Relaxed point defects in Ca7TiN6 (Ibam)

Each is one defect in a periodic cell, named by the atoms that it adds and removes. Nearby atoms may have rearranged, and its site needn't be the most stable one. Unless it was free, the lattice is the bulk crystal's, which may come from another functional.

One N vacancy (Ca42N35Ti6, charge +3), relaxed in r2SCAN:
83
Lattice="0 11.4442 0 0 0 -12.7224 -9.4393 5.7221 -6.3612" pbc="T T T"
Ca -8.635 8.969 -17.391
Ca -6.909 14.509 -17.296
N -8.297 12.689 -16.906
N -7.508 6.904 -16.823
Ti -6.281 5.708 -15.908
Ca -6.261 11.42 -15.86
Ti -9.437 11.45 -15.895
Ca -9.422 5.729 -15.795
N -5.101 6.933 -14.983
N -8.236 10.235 -14.996
N -7.445 15.915 -14.99
N -4.305 12.625 -14.934
Ca -7.084 8.242 -14.316
Ca -3.986 8.93 -14.327
Ca -8.656 13.996 -14.305
Ca -5.466 14.633 -14.292
N -0.735 1.821 -12.727
N -3.829 3.939 -12.721
Ca -7.997 5.183 -12.719
Ca -1.745 5.197 -12.719
Ca -4.534 6.254 -12.723
N -8.73 7.499 -12.722
N -2.461 7.519 -12.719
N -5.603 9.653 -12.718
Ca -7.712 10.915 -12.724
Ca -1.71 11.126 -12.724
Ca -4.972 11.985 -12.718
N -7.006 13.237 -12.722
Ca -2.354 2.586 -11.104
Ca -7.079 8.247 -11.136
Ca -3.983 8.928 -11.114
Ca -8.651 13.994 -11.134
Ca -5.459 14.638 -11.14
Ca -1.009 8.086 -10.934
N -1.184 4.552 -10.471
N -5.105 6.936 -10.459
N -1.848 10.247 -10.524
N -4.3 12.625 -10.507
N -7.448 15.922 -10.458
N -8.235 10.233 -10.447
Ca -9.423 5.731 -9.637
Ca -6.259 11.416 -9.583
Ti -3.105 11.442 -9.562
Ti -6.281 5.708 -9.535
Ca -3.158 5.712 -9.523
Ti -9.436 11.449 -9.547
N -1.957 1.203 -8.6
N -5.071 4.489 -8.622
N -7.505 6.891 -8.601
N -1.206 6.95 -8.634
N -4.31 10.242 -8.63
N -8.295 12.692 -8.539
Ca -6.912 14.514 -8.14
Ca -5.473 8.249 -7.985
Ca -8.641 8.959 -8.045
Ca -3.868 2.548 -7.94
Ca -0.774 3.177 -7.95
Ca -2.358 8.911 -7.921
N -2.434 3.919 -6.359
Ca -4.547 5.207 -6.368
Ca -1.751 6.243 -6.359
Ca -8.048 6.621 -6.351
N -3.838 7.525 -6.363
N -7.006 9.553 -6.361
N -0.671 9.655 -6.362
Ca -4.904 10.915 -6.36
Ca -7.71 11.895 -6.363
Ca -1.379 11.953 -6.359
N -5.656 13.288 -6.36
Ca -3.866 2.554 -4.787
Ca -0.771 3.177 -4.772
Ca -2.352 8.915 -4.796
Ca -5.468 8.248 -4.736
N -1.956 1.209 -4.114
N -5.075 4.498 -4.114
N -1.205 6.947 -4.089
N -4.311 10.245 -4.094
Ca -3.157 5.706 -3.205
Ti -3.108 11.446 -3.158
N -1.183 4.553 -2.248
N -1.855 10.242 -2.201
Ca -1.013 8.083 -1.787
Ca -2.36 2.59 -1.62

One N vacancy (Ca42N35Ti6, charge +1), relaxed in r2SCAN:
83
Lattice="0 11.4442 0 0 0 -12.7224 -9.4393 5.7221 -6.3612" pbc="T T T"
Ca -8.637 8.943 -17.442
Ca -6.985 14.563 -17.394
N -8.261 12.655 -16.869
N -7.492 6.946 -16.813
Ca -9.427 5.722 -15.876
Ti -6.286 5.721 -15.902
Ti -9.438 11.445 -15.894
Ca -6.28 11.438 -15.88
N -5.097 6.928 -14.971
N -8.245 10.241 -14.97
N -4.329 12.647 -14.962
N -7.465 15.952 -14.968
Ca -7.09 8.249 -14.326
Ca -3.965 8.919 -14.32
Ca -8.648 13.995 -14.312
Ca -5.482 14.637 -14.311
N -0.704 1.802 -12.724
N -3.833 3.926 -12.721
Ca -8.024 5.202 -12.719
Ca -1.748 5.19 -12.721
Ca -4.538 6.244 -12.723
N -8.736 7.514 -12.722
N -2.456 7.509 -12.718
N -5.598 9.656 -12.72
Ca -7.691 10.922 -12.725
Ca -1.488 10.994 -12.718
Ca -4.912 11.977 -12.721
N -6.994 13.241 -12.722
Ca -2.35 2.551 -11.115
Ca -7.086 8.252 -11.122
Ca -3.962 8.919 -11.125
Ca -8.643 13.994 -11.128
Ca -5.477 14.64 -11.124
Ca -0.915 8.157 -11.011
N -1.187 4.532 -10.473
N -5.098 6.932 -10.472
N -8.246 10.242 -10.476
N -1.927 10.237 -10.505
N -4.324 12.644 -10.485
N -7.466 15.956 -10.477
Ca -9.428 5.725 -9.556
Ca -6.278 11.436 -9.566
Ti -3.134 11.444 -9.55
Ti -6.288 5.723 -9.541
Ca -3.153 5.717 -9.537
Ti -9.438 11.444 -9.549
N -1.949 1.201 -8.606
N -5.083 4.496 -8.63
N -7.49 6.946 -8.625
N -1.201 6.951 -8.631
N -4.332 10.245 -8.612
N -8.262 12.654 -8.573
Ca -3.896 2.544 -7.952
Ca -0.778 3.174 -7.953
Ca -5.488 8.263 -7.975
Ca -8.641 8.94 -7.998
Ca -6.982 14.559 -8.045
Ca -2.362 8.91 -7.943
N -2.439 3.921 -6.356
Ca -4.565 5.192 -6.365
Ca -1.755 6.243 -6.357
Ca -8.017 6.447 -6.357
N -3.848 7.511 -6.363
N -6.995 9.607 -6.362
N -0.689 9.644 -6.362
Ca -4.902 10.927 -6.359
Ca -7.695 11.93 -6.361
Ca -1.386 11.956 -6.36
N -5.609 13.264 -6.361
Ca -3.898 2.543 -4.767
Ca -0.775 3.172 -4.765
Ca -2.358 8.913 -4.776
Ca -5.485 8.262 -4.747
N -1.949 1.202 -4.111
N -5.085 4.501 -4.098
N -1.201 6.954 -4.087
N -4.332 10.246 -4.11
Ca -3.152 5.715 -3.19
Ti -3.135 11.446 -3.168
N -1.189 4.53 -2.25
N -1.933 10.239 -2.212
Ca -0.917 8.158 -1.709
Ca -2.352 2.551 -1.607

One N vacancy (Ca42N35Ti6, charge +2, atomic moments summing to 0.3 μB), relaxed in r2SCAN:
83
Lattice="0 11.4442 0 0 0 -12.7224 -9.4393 5.7221 -6.3612" pbc="T T T"
Ca -8.633 8.953 -17.42
Ca -6.959 14.546 -17.365
N -8.278 12.673 -16.89
N -7.5 6.926 -16.821
Ti -6.286 5.716 -15.907
Ti -9.437 11.447 -15.899
Ca -6.27 11.432 -15.873
Ca -9.428 5.733 -15.827
N -5.099 6.928 -14.976
N -8.241 10.239 -14.984
N -4.317 12.637 -14.95
N -7.459 15.934 -14.982
Ca -7.087 8.246 -14.322
Ca -3.978 8.927 -14.326
Ca -8.651 13.994 -14.31
Ca -5.475 14.635 -14.305
N -0.715 1.797 -12.726
N -3.831 3.932 -12.721
Ca -8.009 5.19 -12.719
Ca -1.747 5.195 -12.72
Ca -4.532 6.251 -12.723
N -8.733 7.506 -12.721
N -2.453 7.518 -12.719
N -5.599 9.655 -12.719
Ca -7.698 10.918 -12.724
Ca -1.572 11.041 -12.72
Ca -4.937 11.984 -12.719
N -6.999 13.239 -12.722
Ca -2.349 2.563 -11.111
Ca -7.082 8.251 -11.127
Ca -3.974 8.927 -11.117
Ca -8.647 13.993 -11.131
Ca -5.468 14.64 -11.13
Ca -0.962 8.12 -10.967
N -1.184 4.539 -10.475
N -5.102 6.931 -10.466
N -8.241 10.238 -10.46
N -1.888 10.243 -10.506
N -4.313 12.637 -10.493
N -7.461 15.937 -10.463
Ca -9.429 5.732 -9.607
Ca -6.269 11.429 -9.57
Ti -3.122 11.444 -9.554
Ti -6.287 5.717 -9.536
Ca -3.157 5.709 -9.53
Ti -9.436 11.446 -9.544
N -1.956 1.204 -8.599
N -5.085 4.494 -8.619
N -7.498 6.92 -8.613
N -1.206 6.952 -8.64
N -4.323 10.244 -8.621
N -8.277 12.674 -8.554
Ca -6.96 14.548 -8.074
Ca -0.779 3.178 -7.951
Ca -5.482 8.257 -7.978
Ca -8.637 8.948 -8.018
Ca -3.886 2.547 -7.945
Ca -2.36 8.911 -7.933
N -2.436 3.926 -6.358
Ca -4.55 5.205 -6.365
Ca -1.749 6.248 -6.358
Ca -8.031 6.507 -6.355
N -3.84 7.521 -6.363
N -6.998 9.581 -6.361
N -0.679 9.649 -6.362
Ca -4.9 10.921 -6.359
Ca -7.698 11.906 -6.363
Ca -1.384 11.956 -6.36
N -5.631 13.274 -6.361
Ca -3.885 2.549 -4.778
Ca -0.776 3.178 -4.769
Ca -2.355 8.915 -4.784
Ca -5.477 8.256 -4.743
N -1.955 1.207 -4.116
N -5.087 4.499 -4.111
N -1.205 6.951 -4.081
N -4.323 10.246 -4.101
Ca -3.156 5.707 -3.198
Ti -3.123 11.446 -3.166
N -1.184 4.54 -2.246
N -1.893 10.242 -2.214
Ca -0.964 8.119 -1.753
Ca -2.354 2.565 -1.611

One Ca vacancy (Ca41N36Ti6, charge -2), relaxed in r2SCAN:
83
Lattice="0 11.4442 0 0 0 -12.7224 -9.4393 5.7221 -6.3612" pbc="T T T"
Ca -8.683 8.79 -17.568
Ca -7.101 14.65 -17.471
N -8.225 12.647 -16.76
N -7.535 7.064 -16.532
Ti -6.307 5.75 -15.851
Ca -6.297 11.419 -15.917
Ca -9.422 5.753 -15.809
N -4.374 12.654 -15.022
N -7.486 15.929 -14.962
N -5.078 6.912 -14.911
N -8.266 10.288 -14.868
Ca -7.099 8.263 -14.336
Ca -3.895 8.908 -14.296
Ca -8.645 13.956 -14.339
Ca -5.529 14.601 -14.322
N -0.839 2.057 -12.724
N -3.872 3.874 -12.727
Ca -1.703 5.077 -12.722
Ca -8.034 5.173 -12.723
Ca -4.504 6.197 -12.724
N -2.434 7.391 -12.724
N -8.76 7.467 -12.722
N -5.523 9.694 -12.724
Ca -7.589 10.977 -12.725
Ca -0.786 11.12 -12.724
Ca -4.744 11.959 -12.725
N -6.961 13.283 -12.726
Ca -3.892 8.907 -11.154
Ca -2.401 2.553 -11.092
Ca -0.808 8.237 -11.145
Ca -7.098 8.264 -11.113
Ca -8.642 13.955 -11.108
Ca -5.527 14.601 -11.129
N -8.264 10.287 -10.58
N -1.899 10.336 -10.585
N -5.078 6.914 -10.534
N -7.484 15.931 -10.49
N -1.197 4.488 -10.412
N -4.373 12.652 -10.43
Ca -3.153 5.725 -9.554
Ca -9.423 5.755 -9.641
Ti -6.308 5.75 -9.597
Ti -9.438 11.434 -9.583
Ti -3.137 11.438 -9.566
Ti 0 5.713 -9.504
Ca -6.296 11.417 -9.535
N -7.538 7.064 -8.918
N -4.316 10.177 -8.652
N -8.223 12.648 -8.69
N -5.116 4.569 -8.592
N -1.219 6.931 -8.594
N -1.987 12.639 -8.581
Ca -3.954 2.562 -7.962
Ca -0.786 3.175 -7.97
Ca -5.558 8.249 -7.963
Ca -7.103 14.65 -7.976
Ca -8.686 8.789 -7.879
Ca -2.373 8.877 -7.941
N -2.465 3.91 -6.363
Ca -4.634 5.247 -6.363
Ca -1.769 6.196 -6.362
N -3.861 7.535 -6.365
N -6.975 9.704 -6.365
N -0.713 9.656 -6.365
Ca -4.893 10.907 -6.362
Ca -1.423 11.966 -6.365
Ca -7.721 12.067 -6.366
N -5.567 13.224 -6.361
N -8.751 14.959 -6.362
Ca -3.951 2.563 -4.764
Ca -0.785 3.175 -4.758
Ca -5.557 8.249 -4.767
Ca -2.371 8.876 -4.787
N -5.113 4.568 -4.132
N -1.218 6.929 -4.133
N -4.316 10.176 -4.076
N -1.987 12.639 -4.145
Ca -3.151 5.723 -3.167
Ti -3.138 11.438 -3.161
N -1.195 4.487 -2.314
N -1.901 10.339 -2.138
Ca -2.401 2.552 -1.635
Ca -0.809 8.238 -1.581

One Ca vacancy (Ca41N36Ti6, charge -1, atomic moments summing to 0.7 μB), relaxed in r2SCAN:
83
Lattice="0 11.4442 0 0 0 -12.7224 -9.4393 5.7221 -6.3612" pbc="T T T"
Ca -8.648 8.83 -17.542
Ca -7.095 14.645 -17.461
N -8.229 12.648 -16.765
N -7.543 7.056 -16.563
Ti -6.31 5.741 -15.861
Ca -6.295 11.42 -15.919
Ca -9.426 5.748 -15.778
N -4.375 12.652 -15.02
N -7.485 15.929 -14.968
N -5.088 6.912 -14.922
N -8.266 10.281 -14.881
Ca -7.104 8.259 -14.329
Ca -3.897 8.914 -14.297
Ca -8.645 13.955 -14.34
Ca -5.531 14.596 -14.32
N -0.81 2.057 -12.731
N -3.85 3.865 -12.727
Ca -1.724 5.12 -12.724
Ca -8.03 5.165 -12.72
Ca -4.519 6.204 -12.729
N -2.45 7.405 -12.717
N -8.758 7.46 -12.722
N -5.538 9.682 -12.724
Ca -7.6 10.975 -12.726
Ca -0.734 11.112 -12.725
Ca -4.756 11.951 -12.723
N -6.963 13.283 -12.726
Ca -3.895 8.913 -11.152
Ca -2.417 2.548 -11.072
Ca -0.821 8.234 -11.129
Ca -7.1 8.26 -11.119
Ca -8.646 13.956 -11.111
Ca -5.531 14.598 -11.13
N -8.262 10.279 -10.565
N -1.889 10.357 -10.607
N -5.092 6.913 -10.532
N -7.489 15.927 -10.474
N -1.195 4.485 -10.436
N -4.372 12.657 -10.428
Ca -9.426 5.753 -9.662
Ti -6.309 5.743 -9.588
Ca -3.156 5.731 -9.559
Ti -9.438 11.434 -9.576
Ti -3.135 11.438 -9.568
Ti -0.001 5.713 -9.511
Ca -6.293 11.417 -9.531
N -7.538 7.06 -8.885
N -4.314 10.173 -8.659
N -8.229 12.646 -8.681
N -5.115 4.564 -8.597
N -1.223 6.929 -8.607
N -1.987 12.638 -8.578
Ca -3.955 2.559 -7.959
Ca -0.787 3.177 -7.966
Ca -5.549 8.242 -7.953
Ca -7.098 14.646 -7.993
Ca -8.646 8.831 -7.907
Ca -2.377 8.876 -7.936
N -2.466 3.912 -6.361
Ca -4.632 5.24 -6.366
Ca -1.766 6.197 -6.365
N -3.855 7.528 -6.363
N -6.968 9.71 -6.363
N -0.709 9.652 -6.364
Ca -4.888 10.913 -6.364
Ca -1.423 11.964 -6.361
Ca -7.725 12.06 -6.363
N -5.584 13.234 -6.362
N -8.76 14.957 -6.361
Ca -3.953 2.559 -4.77
Ca -0.78 3.176 -4.767
Ca -5.548 8.242 -4.771
Ca -2.373 8.873 -4.79
N -1.987 1.204 -4.137
N -5.115 4.558 -4.129
N -1.22 6.923 -4.124
N -4.311 10.175 -4.072
Ca -3.156 5.725 -3.178
Ti -3.135 11.438 -3.158
N -1.192 4.487 -2.283
N -1.889 10.358 -2.117
Ca -2.413 2.546 -1.668
Ca -0.823 8.231 -1.591

One Ti vacancy (Ca42N36Ti5, charge -4), loosely relaxed in r2SCAN:
83
Lattice="0 11.4442 0 0 0 -12.7224 -9.4393 5.7221 -6.3612" pbc="T T T"
Ca -8.591 9.133 -17.629
Ca -7.107 14.992 -17.194
N -8.244 12.55 -16.915
N -7.758 7.262 -16.803
Ca -9.322 5.728 -15.911
Ca -6.295 11.452 -15.899
N -4.821 7.263 -15.007
N -7.761 15.636 -15.005
N -8.243 10.342 -14.884
N -4.343 12.544 -14.879
Ca -5.476 3.541 -14.608
Ca -7.11 7.889 -14.61
Ca -3.998 9.14 -14.178
Ca -8.597 13.765 -14.173
N -0.802 1.837 -12.936
N -3.883 4.024 -12.762
Ca -8.109 5.06 -12.772
Ca -4.47 6.384 -12.779
N -8.706 7.417 -12.762
Ca -1.385 10.962 -12.792
Ca -1.757 5.235 -12.655
Ca -7.643 10.816 -12.645
Ca -4.941 12.076 -12.637
N -2.349 7.552 -12.513
N -7.058 13.138 -12.454
N -5.526 9.759 -12.443
Ca -2.286 2.501 -11.199
Ca -7.06 8.217 -11.169
Ca -5.526 14.674 -11.166
Ca -0.688 8.368 -11.005
Ca -3.888 8.911 -10.963
Ca -8.697 13.976 -10.965
N -1.94 10.368 -10.585
N -7.485 4.541 -10.491
N -5.103 6.901 -10.497
N -1.217 4.449 -10.405
N -8.304 10.126 -10.399
N -4.283 12.765 -10.395
Ca -9.429 5.726 -9.547
Ti -6.294 5.723 -9.54
Ca -3.156 5.727 -9.548
Ti -0.014 5.724 -9.537
Ca -6.294 11.443 -9.533
Ti -3.115 11.443 -9.544
N -1.22 7.001 -8.676
N -4.283 10.124 -8.684
N -8.308 12.764 -8.683
N -5.099 4.548 -8.587
N -7.486 6.904 -8.59
N -1.938 12.519 -8.504
Ca -3.89 2.535 -8.122
Ca -0.691 3.081 -8.086
Ca -8.696 8.913 -8.122
Ca -5.529 8.22 -7.911
Ca -2.295 8.944 -7.879
Ca -7.057 14.671 -7.914
N -2.349 3.888 -6.563
N -7.06 9.761 -6.637
N -5.523 13.133 -6.637
Ca -1.759 6.208 -6.428
Ca -4.941 10.814 -6.436
Ca -7.644 12.082 -6.437
Ca -4.47 5.058 -6.309
Ca -8.117 6.392 -6.305
N -3.885 7.417 -6.314
Ca -1.393 11.933 -6.296
N -8.7 15.475 -6.317
N -0.795 9.615 -6.159
Ca -3.988 13.765 -4.913
Ca -0.856 3.219 -4.839
Ca -2.452 8.809 -4.638
Ca -5.478 7.91 -4.475
N -1.211 6.801 -4.222
N -4.35 10.339 -4.194
N -4.829 4.184 -4.077
N -1.933 1.274 -4.044
Ca -3.266 5.714 -3.18
Ti -0.036 5.722 -3.183
Ti -3.139 11.444 -3.179
N -1.928 10.171 -2.317
N -1.208 4.646 -2.14
Ca -2.464 2.651 -1.728
Ca -0.864 8.22 -1.523

One Ti vacancy (Ca42N36Ti5, charge -3, atomic moments summing to 0.7 μB), relaxed in r2SCAN:
83
Lattice="0 11.4442 0 0 0 -12.7224 -9.4393 5.7221 -6.3612" pbc="T T T"
Ca -8.609 9.103 -17.606
Ca -7.112 14.89 -17.243
N -8.251 12.566 -16.905
N -7.735 7.245 -16.759
Ca -9.346 5.726 -15.91
Ca -6.295 11.45 -15.899
N -7.732 15.651 -15.056
N -4.851 7.243 -15.049
N -8.249 10.324 -14.896
N -4.336 12.563 -14.891
Ca -5.475 3.439 -14.557
Ca -7.114 7.996 -14.564
Ca -3.975 9.102 -14.202
Ca -8.625 13.804 -14.196
N -0.768 1.833 -12.878
N -3.876 4.022 -12.768
Ca -8.083 5.08 -12.771
Ca -4.496 6.367 -12.779
N -8.708 7.422 -12.766
Ca -1.391 10.96 -12.788
Ca -1.749 5.233 -12.661
Ca -7.655 10.836 -12.658
N -2.376 7.55 -12.566
Ca -4.928 12.059 -12.65
N -5.544 9.733 -12.511
N -7.041 13.167 -12.522
Ca -2.312 2.511 -11.188
Ca -7.064 8.221 -11.174
Ca -5.517 14.675 -11.171
Ca -0.718 8.353 -11.024
Ca -3.903 8.912 -10.997
Ca -8.68 13.975 -10.995
N -1.951 10.354 -10.578
N -7.482 4.54 -10.496
N -5.105 6.905 -10.5
N -1.221 4.455 -10.408
N -8.285 10.139 -10.405
N -4.306 12.752 -10.398
Ca -9.425 5.725 -9.545
Ti -6.293 5.724 -9.54
Ca -3.163 5.726 -9.546
Ti -0.019 5.724 -9.538
Ca -6.294 11.439 -9.531
Ti -3.126 11.446 -9.544
N -1.224 6.989 -8.668
N -4.3 10.139 -8.678
N -8.286 12.75 -8.682
N -5.102 4.543 -8.584
N -7.483 6.907 -8.587
N -1.946 12.541 -8.518
Ca -3.906 2.531 -8.089
Ca -0.722 3.1 -8.062
Ca -8.684 8.915 -8.088
Ca -5.524 8.224 -7.908
Ca -2.319 8.932 -7.89
Ca -7.068 14.671 -7.911
N -7.043 9.739 -6.577
N -5.545 13.162 -6.568
N -2.381 3.889 -6.509
Ca -1.756 6.207 -6.416
Ca -4.931 10.834 -6.421
Ca -7.661 12.064 -6.427
Ca -4.5 5.081 -6.31
Ca -8.086 6.368 -6.306
N -3.88 7.424 -6.317
Ca -1.394 11.932 -6.309
N -8.706 15.468 -6.313
N -0.766 9.614 -6.212
Ca -3.965 13.802 -4.889
Ca -0.826 3.204 -4.833
Ca -2.425 8.822 -4.66
Ca -5.472 7.996 -4.515
N -1.2 6.818 -4.21
N -4.342 10.323 -4.181
N -1.928 1.267 -4.053
N -4.857 4.202 -4.025
Ca -3.243 5.721 -3.175
Ti -0.024 5.721 -3.183
Ti -3.132 11.446 -3.179
N -1.924 10.179 -2.313
N -1.2 4.628 -2.152
Ca -2.43 2.629 -1.699
Ca -0.838 8.23 -1.536

One interstitial N atom (Ca42N37Ti6, charge +1, atomic moments summing to 1.3 μB), loosely relaxed in r2SCAN:
85
Lattice="0 11.4442 0 0 0 -12.7224 -9.4393 5.7221 -6.3612" pbc="T T T"
Ca -8.634 8.926 -17.476
N -8.253 12.638 -16.87
N -7.485 6.948 -16.807
Ca -6.279 11.459 -15.978
Ti -6.288 5.716 -15.903
Ti -9.414 11.455 -15.881
Ca -9.434 17.161 -15.898
N -8.184 10.247 -14.954
N -4.352 12.661 -14.975
N -7.48 15.972 -14.959
N -5.107 6.914 -14.93
Ca -7.166 8.172 -14.414
Ca -3.801 8.806 -14.438
Ca -5.497 14.663 -14.35
Ca -8.645 14.012 -14.297
N -5.503 9.549 -12.893
N -0.684 1.806 -12.716
N -3.85 3.885 -12.718
Ca -8.025 5.201 -12.704
Ca -1.747 5.209 -12.675
Ca -4.537 6.202 -12.712
N -8.716 7.521 -12.719
N -2.446 7.541 -12.722
Ca -1.371 10.935 -12.717
Ca -7.818 11.005 -12.717
Ca -4.861 12.182 -12.697
N -6.996 13.247 -12.691
N -5.725 10.108 -11.742
Ca -2.323 2.546 -11.091
Ca -0.73 8.281 -11.141
Ca -8.638 13.994 -11.075
Ca -5.483 14.683 -11.059
Ca -7.204 8.192 -10.99
Ca -3.803 8.819 -11.013
N -7.485 4.538 -10.453
N -5.098 6.922 -10.496
N -8.357 10.233 -10.52
N -1.932 10.242 -10.469
N -1.187 4.521 -10.423
N -4.313 12.714 -10.431
Ca -6.274 11.396 -9.665
Ti -6.29 5.734 -9.522
Ca -3.126 5.712 -9.451
Ti -3.131 11.462 -9.531
N -1.93 1.206 -8.592
N -5.106 4.528 -8.584
N -1.155 6.928 -8.561
N -7.494 6.98 -8.64
N -4.304 10.246 -8.593
N -8.209 12.646 -8.636
Ca -3.939 2.525 -7.954
Ca -0.807 3.207 -7.966
Ca -7.057 14.615 -7.956
Ca -5.499 8.287 -7.949
Ca -8.669 8.924 -7.927
Ca -2.326 8.922 -7.94
N -2.446 3.949 -6.371
Ca -8.019 6.265 -6.358
N -3.846 7.521 -6.372
N -0.675 9.655 -6.353
Ca -4.868 10.925 -6.358
Ca -7.665 11.955 -6.398
Ca -1.372 11.972 -6.359
N -8.711 15.386 -6.366
Ca -4.542 5.197 -6.346
Ca -1.769 6.27 -6.319
N -6.973 9.641 -6.345
N -5.577 13.236 -6.318
Ca -0.833 3.189 -4.767
Ca -5.493 8.265 -4.768
Ca -2.329 8.932 -4.769
Ca -7.063 14.615 -4.771
Ca -3.93 2.533 -4.747
N -1.955 1.195 -4.111
N -5.091 4.512 -4.098
N -1.219 6.959 -4.067
N -4.317 10.216 -4.092
Ca -0.004 0.008 -3.159
Ca -3.142 5.706 -3.157
Ti -0.018 5.731 -3.163
Ti -3.142 11.445 -3.162
N -1.202 4.547 -2.188
N -1.936 10.244 -2.231
Ca -2.343 2.551 -1.589
Ca -0.738 8.268 -1.597

One interstitial N atom (Ca42N37Ti6, charge +3), loosely relaxed in r2SCAN:
85
Lattice="0 11.4442 0 0 0 -12.7224 -9.4393 5.7221 -6.3612" pbc="T T T"
Ca -7.099 14.667 -17.478
Ca -8.592 8.904 -17.421
N -7.451 6.877 -16.876
N -8.255 12.716 -16.805
Ca -9.42 5.716 -15.981
Ca -6.272 11.458 -15.977
Ti -6.259 5.731 -15.889
Ti -9.423 11.447 -15.944
N -8.182 10.178 -15.077
N -7.471 4.55 -14.987
N -5.125 7.012 -14.915
N -4.325 12.465 -14.772
Ca -8.676 14.055 -14.408
Ca -5.49 14.589 -14.368
Ca -7.202 8.192 -14.287
Ca -3.854 8.883 -14.32
Ca -8.072 11.179 -12.976
N -3.793 3.898 -12.797
Ca -8.061 5.17 -12.761
Ca -1.696 5.186 -12.789
N -2.469 7.523 -12.799
Ca -1.415 10.932 -12.785
N -7.049 13.287 -12.798
N -0.686 1.781 -12.738
Ca -4.504 6.192 -12.735
N -8.816 7.472 -12.693
Ca -5.033 12.073 -12.55
N -6.131 9.722 -12.32
Ca -2.32 2.541 -11.162
Ca -0.821 8.282 -11.192
N -6.508 10.317 -11.178
Ca -8.633 14.053 -11.169
Ca -5.452 14.724 -11.113
Ca -7.293 7.923 -10.99
Ca -4.023 8.956 -10.924
N -7.824 10.299 -10.753
N -1.993 10.25 -10.553
N -7.456 4.565 -10.496
N -1.174 4.557 -10.55
N -5.119 6.928 -10.53
N -4.343 12.734 -10.362
Ti -9.296 11.424 -9.619
Ti -6.273 5.722 -9.518
Ca -3.121 5.73 -9.549
Ti -3.101 11.462 -9.534
Ca -6.146 11.571 -9.219
N -1.894 1.193 -8.625
N -5.087 4.539 -8.593
N -7.501 6.965 -8.641
N -4.254 10.208 -8.581
N -8.262 12.599 -8.577
N -1.143 6.841 -8.525
Ca -3.914 2.549 -7.999
Ca -0.817 3.167 -7.981
Ca -7.061 14.618 -7.952
Ca -5.514 8.276 -7.885
Ca -2.339 8.873 -7.905
Ca -8.665 8.832 -7.788
N -2.445 3.901 -6.362
Ca -8.036 6.205 -6.373
Ca -1.852 6.231 -6.358
Ca -1.434 11.936 -6.359
N -5.593 13.205 -6.43
N -8.74 15.352 -6.383
Ca -4.576 5.195 -6.33
N -3.86 7.507 -6.308
N -0.71 9.635 -6.335
N -6.96 9.674 -6.325
Ca -4.841 10.896 -6.316
Ca -7.694 11.966 -6.307
Ca -3.945 2.522 -4.831
Ca -0.853 3.154 -4.78
Ca -5.493 8.262 -4.699
Ca -2.325 8.889 -4.718
N -1.051 6.824 -4.191
N -1.999 1.237 -4.066
N -4.319 10.236 -4.106
N -5.043 4.482 -4.047
Ca -3.088 5.681 -3.184
Ca -0.014 11.419 -3.194
Ti -3.14 11.402 -3.146
N -1.002 4.435 -2.405
N -1.909 10.133 -2.333
Ca -2.353 2.489 -1.643
Ca -0.726 8.25 -1.604

One interstitial N atom (Ca42N37Ti6, charge -1), loosely relaxed in r2SCAN:
85
Lattice="0 11.4442 0 0 0 -12.7224 -9.4393 5.7221 -6.3612" pbc="T T T"
Ca -8.66 8.873 -17.469
N -7.483 6.881 -16.852
N -8.234 12.665 -16.824
Ca -6.295 11.414 -16.059
Ti -6.269 5.715 -15.91
Ti -9.417 11.413 -15.913
Ca -9.377 5.718 -15.719
N -8.213 10.16 -15.063
N -4.415 12.661 -15.083
N -5.064 6.95 -15.03
N -7.424 4.577 -14.87
Ca -8.667 14.017 -14.37
Ca -5.517 14.632 -14.366
Ca -7.086 8.224 -14.342
Ca -3.94 8.903 -14.314
Ca -5.033 11.919 -12.878
N -0.637 1.83 -12.764
N -3.87 3.964 -12.778
Ca -1.774 5.213 -12.758
Ca -7.749 10.923 -12.8
N -7.074 13.271 -12.757
Ca -4.561 6.278 -12.746
N -8.756 7.507 -12.742
N -2.468 7.551 -12.724
N -5.679 9.573 -12.748
Ca -8.066 5.19 -12.647
Ca -1.586 11.04 -12.489
N -3.41 11.919 -11.325
Ca -2.377 2.558 -11.164
Ca -0.736 8.226 -11.16
Ca -5.535 14.649 -11.185
Ca -7.096 8.281 -11.149
Ca -3.949 8.965 -11.103
Ca -8.677 13.972 -11.124
N -8.276 10.271 -10.553
N -1.191 4.559 -10.539
N -5.121 6.931 -10.488
N -4.388 12.741 -10.517
N -7.526 15.942 -10.414
N -1.691 9.994 -10.072
Ca -3.137 5.724 -9.566
Ca -6.272 11.412 -9.617
Ti -6.299 5.716 -9.531
Ti -3.002 11.331 -9.538
N -4.363 10.173 -8.704
N -1.961 1.218 -8.594
N -5.083 4.503 -8.629
N -7.464 6.908 -8.553
N -8.235 12.624 -8.622
N -1.14 6.788 -8.493
Ca -3.943 2.494 -8.015
Ca -5.487 8.223 -7.971
Ca -2.305 8.822 -7.997
Ca -7.086 14.608 -8.006
Ca -0.801 3.173 -7.948
Ca -8.633 8.892 -7.92
Ca -4.554 5.158 -6.373
N -3.864 7.469 -6.355
N -0.715 9.647 -6.357
Ca -4.889 10.886 -6.428
Ca -7.69 11.962 -6.386
N -5.583 13.208 -6.382
N -8.722 15.295 -6.401
N -2.455 3.868 -6.329
Ca -8.108 6.171 -6.337
Ca -1.782 6.177 -6.315
N -6.979 9.661 -6.315
Ca -1.406 11.957 -6.32
Ca -3.943 2.496 -4.751
Ca -5.5 8.239 -4.753
Ca -2.381 8.868 -4.806
Ca -7.065 14.606 -4.79
Ca -0.794 3.162 -4.723
N -4.289 10.222 -4.18
N -1.919 1.19 -4.064
N -5.101 4.477 -4.114
N -1.216 6.93 -4.096
Ca -3.147 5.702 -3.178
Ti -0.007 5.719 -3.187
Ti -3.161 11.437 -3.179
Ca -0.026 11.442 -3.015
N -1.186 4.477 -2.266
N -2.028 10.325 -2.09
Ca -2.361 2.494 -1.6
Ca -0.803 8.338 -1.58
